Relaxed surfaces of Zn3Si13Ni8 (F-43m)

Miller indices refer to the conventional cell with roughly a = 10.9 Å. A slab's termination, or an adsorbate's site, needn't be the most stable one. Unless it was free, the lattice is the bulk crystal's, which may come from another functional.

A (111) slab (16 Ni, 26 Si and 6 Zn atoms), relaxed in r2SCAN with the first 24 atoms held:
48
Lattice="7.6393 0 0 -3.8197 6.6158 0 0 0 24.9065" pbc="T T F"
Si 0 2.199 10.118
Si 3.82 2.205 10.113
Si -1.915 5.516 10.118
Si 1.915 5.516 10.118
Ni 1.966 1.135 10.87
Ni 5.673 1.135 10.87
Ni 3.82 4.346 10.87
Ni 0 4.411 10.889
Zn 0 0 11.673
Si -1.902 3.312 11.679
Si 1.902 3.312 11.679
Si 0 6.607 11.679
Si 1.904 1.099 13.227
Si 5.735 1.099 13.227
Zn 0 4.411 13.232
Si 3.82 4.417 13.227
Ni 3.82 0.004 14.013
Ni 1.913 3.306 14.013
Ni 5.726 3.306 14.013
Ni 0 0 14.081
Si 0 2.214 14.785
Zn 3.82 2.205 14.791
Si -1.902 5.509 14.785
Si 1.902 5.509 14.785
Zn 0 0 6.882
Si 3.82 0.026 7.134
Si 1.932 3.295 7.134
Si 5.707 3.295 7.134
Ni 0 2.182 7.812
Ni 3.82 2.205 7.83
Ni -1.93 5.525 7.812
Ni 1.93 5.525 7.812
Si 1.916 1.106 8.524
Si 5.723 1.106 8.524
Zn 0 4.411 8.532
Si 3.82 4.403 8.524
Si 0 0 16.355
Si 3.82 0.014 16.401
Si 1.922 3.301 16.401
Si 5.717 3.301 16.401
Ni 0 2.138 17.06
Ni -1.968 5.547 17.06
Ni 1.968 5.547 17.06
Ni 3.82 2.205 17.205
Si 1.912 1.104 17.803
Si 5.728 1.104 17.803
Zn 0 4.411 17.779
Si 3.82 4.409 17.803

A (111) slab (16 Ni, 26 Si and 6 Zn atoms), relaxed in r2SCAN with the first 24 atoms held:
48
Lattice="7.6393 0 0 -3.8197 6.6158 0 0 0 24.8956" pbc="T T F"
Si 0 2.212 10.104
Zn 3.82 2.205 10.109
Si -1.904 5.51 10.104
Si 1.904 5.51 10.104
Ni 1.907 1.101 10.89
Ni 5.733 1.101 10.89
Ni 3.82 4.414 10.89
Ni 0 4.411 10.957
Zn 0 0 11.668
Si 3.82 0.009 11.662
Si 1.918 3.303 11.662
Si 5.722 3.303 11.662
Si 1.915 1.106 13.232
Si 5.724 1.106 13.232
Si 0 4.411 13.227
Si 3.82 4.404 13.232
Ni 0 0 14.003
Ni -1.854 3.34 13.984
Ni 1.854 3.34 13.984
Ni 0 6.551 13.984
Si 0 2.196 14.793
Zn 3.82 2.205 14.787
Si -1.918 5.518 14.793
Si 1.918 5.518 14.793
Si 0 0 7.1
Si -1.906 3.31 7.146
Si 1.906 3.31 7.146
Si 0 6.611 7.146
Ni 3.82 2.205 7.689
Ni 0 2.147 7.783
Ni -1.96 5.542 7.783
Ni 1.96 5.542 7.783
Si 1.921 1.109 8.536
Si 5.718 1.109 8.536
Si 3.82 4.398 8.536
Zn 0 4.411 8.555
Zn 0 0 16.383
Si 3.82 0.023 16.374
Si 1.93 3.296 16.374
Si 5.71 3.296 16.374
Ni 0 2.225 17.081
Ni -1.893 5.503 17.081
Ni 1.893 5.503 17.081
Ni 3.82 2.205 17.198
Si 1.932 1.115 17.773
Si 5.707 1.115 17.773
Si 3.82 4.385 17.773
Zn 0 4.411 17.953

A (110) slab (24 Ni, 39 Si and 9 Zn atoms), relaxed in r2SCAN with the first 24 atoms held:
72
Lattice="7.6393 0 0 0 10.8036 0 0 0 23.5854" pbc="T T F"
Zn 3.82 0 10.81
Ni 1.854 1.39 10.81
Ni 5.786 1.39 10.81
Si 0 2.701 10.81
Si 3.82 2.693 10.81
Si 0 5.413 10.81
Zn 3.82 5.402 10.81
Ni 1.913 6.75 10.81
Ni 5.726 6.75 10.81
Zn 0 8.103 10.81
Si 3.82 8.111 10.81
Si 0 10.793 10.81
Si 1.915 0 12.714
Si 5.724 0 12.714
Si 1.918 2.701 12.727
Si 5.722 2.701 12.727
Ni 0 4.012 12.663
Ni 3.82 4.054 12.716
Si 1.904 5.402 12.725
Si 5.735 5.402 12.725
Si 1.902 8.103 12.712
Si 5.737 8.103 12.712
Ni 0 9.455 12.723
Ni 3.82 9.413 12.776
Zn 3.82 2.763 6.828
Zn 0 10.625 6.765
Zn 0 5.339 6.936
Si 0 2.633 7.026
Si 3.82 5.399 7.038
Si 0 8.037 7.004
Si 3.82 8.232 6.969
Si 3.82 10.773 6.976
Ni 1.897 1.294 7.113
Ni 5.742 1.294 7.113
Ni 1.987 6.823 7.059
Ni 5.652 6.823 7.059
Si 1.877 2.703 8.877
Si 5.763 2.703 8.877
Ni 3.82 3.979 8.893
Si 1.942 5.39 8.858
Si 5.697 5.39 8.858
Si 1.892 8.117 8.884
Si 5.747 8.117 8.884
Ni 3.82 9.39 8.932
Ni 0 9.499 8.877
Si 1.965 10.777 8.921
Si 5.674 10.777 8.921
Ni 0 4.048 8.97
Ni 1.908 1.348 14.544
Ni 5.732 1.348 14.544
Ni 1.975 6.792 14.564
Ni 5.664 6.792 14.564
Si 3.82 0.018 14.69
Si 0 2.7 14.7
Zn 3.82 2.735 14.746
Zn 0 5.39 14.681
Si 3.82 5.382 14.699
Si 0 8.088 14.7
Si 3.82 8.125 14.694
Zn 0 10.764 14.73
Si 1.912 0.08 16.534
Si 5.727 0.08 16.534
Ni 3.82 9.451 16.525
Si 1.905 2.587 16.555
Si 5.734 2.587 16.555
Ni 0 3.972 16.606
Ni 3.82 4.14 16.632
Si 1.906 5.49 16.551
Si 5.733 5.49 16.551
Si 1.921 7.993 16.58
Si 5.719 7.993 16.58
Ni 0 9.347 16.613

A (331) slab (40 Ni, 65 Si and 15 Zn atoms), relaxed in r2SCAN with the first 48 atoms held:
120
Lattice="7.6393 0 0 3.8197 16.6495 0 0 0 25.766" pbc="T T F"
Si 1.915 2.192 10.719
Si 5.724 2.192 10.719
Si 3.82 10.523 10.711
Zn 7.639 10.515 10.713
Ni 3.82 0.825 10.977
Ni 7.639 0.878 11.02
Ni 5.726 9.199 11.023
Ni 9.552 9.199 11.023
Zn 3.82 7.887 11.333
Si 7.639 7.897 11.33
Si 5.722 16.213 11.34
Si 9.557 16.213 11.34
Si 5.724 13.581 11.947
Si 9.555 13.581 11.947
Si 3.82 5.25 11.954
Si 7.639 5.258 11.952
Ni 1.854 3.982 12.253
Ni 5.786 3.982 12.253
Ni 3.82 12.242 12.326
Ni 7.639 12.271 12.265
Zn 3.82 2.629 12.572
Si 7.639 2.618 12.575
Si 5.737 10.952 12.564
Si 9.541 10.952 12.564
Zn 0 0 13.192
Si 3.82 0.008 13.19
Si 5.735 8.326 13.197
Si 9.544 8.326 13.197
Ni 3.82 7.012 13.498
Ni 7.639 6.959 13.456
Ni 5.733 15.333 13.502
Ni 9.546 15.333 13.502
Si 1.918 5.698 13.819
Si 5.722 5.698 13.819
Si 3.82 14.031 13.809
Zn 7.639 14.021 13.811
Si 1.915 3.066 14.426
Si 5.724 3.066 14.426
Si 3.82 11.392 14.431
Si 7.639 11.384 14.433
Ni 7.639 1.755 14.743
Ni 5.673 10.116 14.732
Ni 9.605 10.116 14.732
Ni 3.82 1.727 14.805
Si 1.902 0.436 15.043
Si 5.737 0.436 15.043
Si 3.82 8.752 15.053
Zn 7.639 8.763 15.051
Si 1.924 1.13 7.191
Si 5.717 1.13 7.19
Si 3.82 9.593 7.152
Si 7.64 9.553 7.184
Ni 3.821 16.443 7.34
Ni 1.941 8.361 7.437
Ni 5.699 8.361 7.437
Ni 7.64 16.508 7.419
Zn 7.639 6.855 7.576
Si 5.743 15.174 7.622
Si 9.537 15.174 7.621
Si 3.82 7.021 7.689
Zn 3.821 4.462 7.965
Si 5.719 12.77 8.218
Si 9.561 12.77 8.219
Si 7.639 4.357 8.253
Ni 7.639 11.485 8.428
Ni 3.82 11.387 8.507
Ni 1.946 3.037 8.563
Ni 5.694 3.036 8.562
Si 3.82 1.73 8.791
Zn 7.64 1.711 8.768
Si 5.753 10.138 8.844
Si 9.526 10.139 8.844
Si 1.929 7.401 9.488
Si 5.71 7.401 9.488
Si 3.82 15.715 9.469
Si 7.64 15.725 9.494
Ni 3.819 6.042 9.816
Ni 7.639 6.106 9.88
Ni 5.783 14.491 9.868
Ni 9.496 14.491 9.868
Si 1.891 4.788 10.058
Si 5.747 4.787 10.058
Zn 3.82 13.14 10.095
Si 7.639 13.121 10.067
Zn 3.82 6.141 15.707
Si 7.639 6.136 15.712
Si 5.75 14.502 15.707
Si 9.53 14.502 15.707
Ni 1.906 4.805 15.882
Ni 5.733 4.805 15.883
Ni 3.82 13.159 15.891
Ni 7.64 13.139 15.991
Zn 7.639 3.515 16.337
Si 3.819 3.563 16.283
Si 5.708 11.887 16.254
Si 9.571 11.887 16.254
Si 7.64 0.898 17.012
Si 3.82 0.963 16.981
Si 5.765 9.14 16.963
Si 9.515 9.14 16.963
Ni 3.82 7.883 17.216
Ni 5.779 16.31 17.194
Ni 9.5 16.31 17.194
Ni 7.639 7.778 17.318
Si 7.64 14.969 17.476
Si 1.921 6.499 17.558
Si 5.718 6.499 17.557
Zn 3.82 14.875 17.64
Si 1.904 4.085 18.124
Si 5.735 4.085 18.124
Si 3.82 12.329 18.129
Ni 5.787 11.025 18.293
Ni 9.492 11.025 18.293
Zn 7.64 12.551 18.332
Ni 3.82 2.762 18.389
Ni 7.64 2.706 18.517
Si 1.917 1.463 18.638
Si 5.723 1.463 18.638
Si 7.64 9.718 18.565
Zn 3.82 9.765 18.611

A (210) slab (40 Ni, 65 Si and 15 Zn atoms), relaxed in r2SCAN with the first 44 atoms held:
120
Lattice="10.8036 0 0 -5.4018 12.0788 0 0 0 26.0627" pbc="T T F"
Si 0 4.825 11.217
Si 2.701 4.836 11.211
Si 5.402 4.839 11.224
Si 8.103 4.827 11.23
Zn -2.701 10.871 11.22
Si -0.011 10.871 11.22
Si 2.701 10.871 11.22
Si 5.413 10.871 11.22
Ni 6.75 3.019 11.822
Ni -1.348 9.056 11.825
Ni 4.012 9.112 11.807
Ni 1.39 3.037 11.878
Si 0 1.211 12.421
Si 2.701 1.198 12.423
Si 5.402 1.204 12.435
Si 8.103 1.218 12.433
Si -2.709 7.247 12.428
Zn 0 7.247 12.428
Si 2.709 7.247 12.428
Zn 5.402 7.247 12.428
Ni -1.348 5.438 13.031
Ni -4.054 11.476 13.035
Ni 1.39 11.457 12.979
Ni 4.012 5.382 13.05
Si -0.011 3.624 13.636
Si 2.701 3.624 13.636
Si 5.413 3.624 13.636
Zn 8.103 3.624 13.636
Si -2.701 9.668 13.626
Si 0 9.67 13.64
Si 2.701 9.658 13.646
Si 5.402 9.656 13.633
Ni 9.455 1.809 14.241
Ni 4.012 1.865 14.222
Ni 1.348 7.85 14.237
Ni 6.792 7.869 14.294
Zn 0 0 14.844
Si 2.709 0 14.844
Zn 5.402 0 14.844
Si 8.095 0 14.844
Si 2.701 6.049 14.849
Si 5.402 6.043 14.837
Si 8.103 6.03 14.839
Si 0 6.036 14.851
Ni 6.78 5.237 7.184
Si -0.354 3.037 7.479
Si 3.036 3.307 7.56
Si 8.149 3.522 7.622
Si 5.386 3.56 7.644
Si 2.47 9.337 7.627
Zn -0.061 9.746 7.649
Si -2.578 9.674 7.756
Zn 4.76 10.167 7.781
Ni 6.828 1.739 8.196
Ni 1.478 1.77 8.152
Ni -1.406 7.858 8.34
Ni 4.091 7.939 8.316
Zn 2.622 6.135 8.389
Ni 1.184 4.254 8.452
Si 2.816 -0.001 8.734
Si 5.354 6.059 8.725
Si 2.797 12.038 8.724
Si 5.375 0.021 8.8
Si 0 0.143 8.813
Si -2.666 6.017 8.752
Si -0.039 6.117 8.765
Ni -4.121 10.302 9.308
Ni -1.327 4.237 9.439
Ni 3.969 4.306 9.459
Ni 1.38 10.294 9.487
Zn 0.038 2.392 10.037
Si 2.7 2.436 10.021
Zn 5.399 2.446 9.952
Si 8.117 2.395 9.987
Si 0.023 8.423 10.035
Si 2.674 8.432 10.013
Si 5.456 8.445 10.02
Si -2.768 8.494 10.028
Ni 1.391 6.603 10.6
Ni 6.805 6.6 10.573
Ni 4.048 0.628 10.655
Ni 9.414 0.556 10.663
Ni 1.352 4.242 15.411
Ni 6.715 4.253 15.528
Ni -1.404 10.208 15.463
Ni 4.041 10.266 15.453
Si 5.424 2.406 16.037
Si 8.067 2.403 16.04
Si 2.691 2.465 16.026
Si 0.008 2.454 16.086
Si -2.739 8.482 16.115
Si 0.013 8.474 16.072
Si 5.362 8.457 16.069
Zn 2.664 8.463 16.155
Ni -1.376 6.713 16.515
Ni 1.42 0.636 16.614
Ni 6.765 0.594 16.601
Ni 4.077 6.588 16.564
Si 8.164 4.901 17.341
Si -2.734 10.835 17.322
Si 0.022 10.863 17.264
Si 5.415 10.902 17.318
Si 2.658 4.893 17.35
Si 2.644 10.838 17.352
Zn 0.084 4.922 17.453
Zn 5.643 5.037 17.593
Ni 4.096 3.119 17.69
Ni 9.366 2.97 17.797
Ni 6.7 9.019 17.854
Ni 1.225 9.027 17.962
Si 0.031 1.271 18.34
Si 5.383 1.319 18.396
Si 7.936 1.27 18.431
Si -2.709 7.21 18.408
Si 2.682 7.191 18.427
Si -0.206 7.341 18.408
Si 5.181 7.405 18.431
Zn 2.644 1.393 18.528
Ni -1.286 11.594 18.865
Ni 4.004 11.732 18.886
